Relaxed surfaces of Ca6Sn2NF (Fm-3m)

Miller indices refer to the conventional cell with roughly a = 9.8 Å. A slab's termination, or an adsorbate's site, needn't be the most stable one. Unless it was free, the lattice is the bulk crystal's, which may come from another functional.

A (111) slab (36 Ca, 6 F, 6 N and 12 Sn atoms), relaxed in r2SCAN:
60
Lattice="6.9158 0 0 0 11.9785 0 0 0 31.9602" pbc="T T F"
F 0 3.986 7.91
Ca 1.712 4.969 8.926
Ca 5.204 4.969 8.926
Sn 3.458 1.932 9.007
Ca 0 2.026 8.964
Ca 3.458 7.935 9.028
Sn 0 8.053 8.967
Ca 1.692 11.017 9.068
Ca 5.224 11.017 9.068
N 3.458 5.986 10.227
N 0 0.005 10.291
Ca 3.458 4.049 11.629
Ca 1.662 0.994 11.696
Ca 5.254 0.994 11.696
Ca 1.779 6.925 11.667
Ca 5.137 6.925 11.667
Sn 3.458 9.968 11.739
Ca 0 10.058 11.727
Sn 0 4.004 11.782
F 3.458 1.993 13.191
F 0 7.989 13.179
Sn 3.458 5.992 14.547
Ca 1.67 3.042 14.618
Ca 5.246 3.042 14.618
Ca 0 5.919 14.625
Ca 1.792 9.008 14.625
Ca 5.124 9.008 14.625
Ca 3.458 11.908 14.618
Sn 0 11.976 14.561
N 0 3.993 15.98
N 3.458 9.982 15.98
Ca 0 2.066 17.335
Ca 1.67 4.944 17.343
Ca 5.246 4.944 17.343
Ca 3.458 8.056 17.343
Ca 1.792 10.957 17.336
Ca 5.124 10.957 17.336
Sn 3.458 1.993 17.413
Sn 0 7.989 17.399
F 3.458 5.993 18.769
F 0 11.975 18.781
Sn 0 3.981 20.178
Ca 0 9.906 20.233
Sn 3.458 9.997 20.221
Ca 1.779 1.061 20.294
Ca 5.137 1.061 20.294
Ca 3.458 3.936 20.332
Ca 1.662 6.991 20.264
Ca 5.254 6.991 20.264
N 3.458 1.999 21.733
N 0 7.98 21.669
Ca 3.458 0.05 22.933
Ca 1.692 8.947 22.892
Ca 5.224 8.947 22.892
Ca 1.712 3.017 23.034
Ca 5.204 3.017 23.034
Ca 0 5.959 22.997
Sn 3.458 6.054 22.953
Sn 0 11.912 22.993
F 0 4 24.05

A (111) slab (18 Ca, 3 F, 3 N and 6 Sn atoms), relaxed in r2SCAN with the first 12 atoms held:
30
Lattice="6.9158 0 0 -3.4579 5.9893 0 0 0 30.5485" pbc="T T F"
Sn 0 3.993 11.745
F 3.458 1.996 13.157
Sn 0 0 14.568
Ca -1.666 3.031 14.619
Ca 1.666 3.031 14.619
Ca 0 5.917 14.619
N 0 3.993 15.98
Ca 0 2.069 17.341
Ca -1.666 4.955 17.341
Ca 1.666 4.955 17.341
Sn 3.458 1.996 17.392
F 0 0 18.803
F 0 3.993 7.897
Ca 0 2.013 8.913
Ca -1.715 4.983 8.913
Ca 1.715 4.983 8.913
Sn 3.458 1.996 9.005
N 0 0 10.214
Ca 1.673 0.966 11.607
Ca 5.243 0.966 11.607
Ca 3.458 4.058 11.607
Ca 1.79 1.033 20.25
Ca 5.126 1.033 20.25
Ca 3.458 3.922 20.25
Sn 0 3.993 20.267
N 3.458 1.996 21.7
Ca 3.458 0.033 22.944
Ca 1.757 2.978 22.944
Ca 5.158 2.978 22.944
Sn 0 0 23.012

A (110) slab (18 Ca, 3 F, 3 N and 6 Sn atoms), relaxed in r2SCAN:
30
Lattice="6.9158 0 0 0 9.7804 0 0 0 25.2686" pbc="T T F"
Ca 1.816 0 7.72
Ca 5.1 0 7.72
N 0 0 9.062
Sn 3.458 2.342 9.22
Ca 0 2.5 9.243
Ca 0 7.28 9.243
Sn 3.458 7.438 9.22
F 0 4.89 9.494
Ca 1.656 0 10.888
Ca 5.26 0 10.888
Ca 1.834 4.89 10.905
Ca 5.082 4.89 10.905
F 3.458 0 12.634
Sn 0 2.417 12.634
Ca 3.458 2.546 12.634
N 3.458 4.89 12.634
Ca 3.458 7.235 12.634
Sn 0 7.363 12.634
Ca 1.656 0 14.381
Ca 5.26 0 14.381
Ca 1.834 4.89 14.364
Ca 5.082 4.89 14.364
F 0 4.89 15.774
Sn 3.458 2.342 16.049
Ca 0 2.5 16.026
Ca 0 7.28 16.026
Sn 3.458 7.438 16.049
N 0 0 16.207
Ca 1.816 0 17.548
Ca 5.1 0 17.548

A (331) slab (30 Ca, 5 F, 5 N and 10 Sn atoms), relaxed in r2SCAN with the first 19 atoms held:
50
Lattice="6.9158 0 0 3.4579 15.0727 0 0 0 27.2391" pbc="T T F"
Ca 3.458 4.846 11.916
Sn 6.916 4.76 11.937
Ca 5.249 12.31 11.998
Ca 8.582 12.31 11.998
F 3.458 2.38 12.498
Ca 1.791 7.522 12.998
Ca 5.124 7.522 12.998
Sn 0 0 13.059
Ca 6.916 14.987 13.079
N 6.916 12.693 13.62
Ca 1.666 2.791 14.241
Ca 5.249 2.791 14.241
Sn 3.458 10.313 14.18
Ca 6.916 10.399 14.16
F 6.916 7.933 14.741
Ca 5.249 13.075 15.242
Ca 8.582 13.075 15.242
Ca 6.916 5.467 15.323
Sn 3.458 5.553 15.302
Ca 1.83 1.243 7.742
Ca 5.086 1.243 7.742
F 6.916 6.188 8.424
Sn 3.458 3.914 8.63
Ca 6.916 3.992 8.627
N 6.916 1.522 9.027
Sn 6.916 14.393 9.719
Ca 1.706 6.781 9.751
Ca 5.21 6.781 9.751
Ca 3.458 14.215 9.774
F 3.458 11.987 10.576
Ca 1.651 1.964 10.816
Ca 5.265 1.964 10.816
Ca 3.458 9.575 10.909
Sn 6.916 9.432 10.967
N 3.458 7.177 11.325
N 6.916 3.135 15.933
Ca 6.916 0.71 16.334
Sn 3.458 0.926 16.346
Ca 5.117 8.398 16.402
Ca 8.715 8.398 16.402
F 3.458 13.406 16.674
Ca 1.701 3.521 17.42
Ca 5.215 3.521 17.42
Sn 6.916 10.97 17.547
Ca 3.458 11.188 17.486
N 3.458 8.761 18.19
Ca 3.458 6.441 18.537
Sn 6.916 6.323 18.652
Ca 5.264 9.081 19.543
Ca 8.568 9.081 19.543

A (221) slab (42 Ca, 7 F, 7 N and 14 Sn atoms), relaxed in r2SCAN with the first 26 atoms held:
70
Lattice="6.9158 0 0 0 20.7475 0 0 0 28.0016" pbc="T T F"
Ca 1.791 6.319 12.341
Ca 5.124 6.319 12.341
F 3.458 1.153 12.4
N 0 11.526 12.4
Ca 1.791 16.734 12.459
Ca 5.124 16.734 12.459
Sn 3.458 9.221 13.215
Ca 0 9.304 13.186
Ca 3.458 19.511 13.245
Sn 0 19.595 13.215
F 0 6.916 14.03
Ca 1.666 12.082 13.971
Ca 5.249 12.082 13.971
N 3.458 17.29 14.03
Ca 1.666 1.75 14.089
Ca 5.249 1.75 14.089
Sn 3.458 4.611 14.845
Sn 0 14.984 14.845
Ca 3.458 15.068 14.816
Ca 0 4.527 14.875
Ca 1.791 17.845 15.601
Ca 5.124 17.845 15.601
N 0 2.305 15.66
Ca 1.791 7.513 15.719
Ca 5.124 7.513 15.719
F 3.458 12.679 15.66
Ca 1.829 20.249 7.797
Ca 5.087 20.249 7.797
F 0 4.486 7.938
Sn 3.458 2.249 8.376
Ca 0 2.327 8.395
N 0 20.664 9.045
Ca 1.699 5.231 9.185
Ca 5.217 5.231 9.185
F 3.458 10.272 9.584
Ca 3.458 8.094 10.026
Ca 0 18.379 10.043
Sn 3.458 18.552 9.971
Sn 0 8.034 10.102
N 3.458 5.773 10.705
Ca 1.652 0.549 10.781
Ca 5.264 0.549 10.781
Ca 1.741 10.948 10.834
Ca 5.175 10.948 10.834
F 0 16.249 11.086
Ca 3.458 3.548 11.475
Sn 0 3.422 11.637
Ca 0 13.88 11.679
Sn 3.458 13.755 11.754
Sn 3.458 0.129 16.392
Ca 0 20.658 16.38
Ca 3.458 10.302 16.484
Sn 0 10.372 16.579
F 0 18.338 16.988
Ca 1.696 2.831 17.143
Ca 5.22 2.831 17.143
Ca 1.659 13.328 17.282
Ca 5.257 13.328 17.282
N 3.458 8.045 17.379
Ca 3.458 5.807 17.995
Ca 0 16.222 18.039
Sn 0 5.769 18.109
Sn 3.458 16.004 18.122
Ca 1.764 8.647 18.831
Ca 5.151 8.647 18.831
N 0 13.898 19.016
Sn 3.458 11.511 19.748
Ca 0 11.649 19.667
Ca 1.799 14.38 20.332
Ca 5.116 14.38 20.332
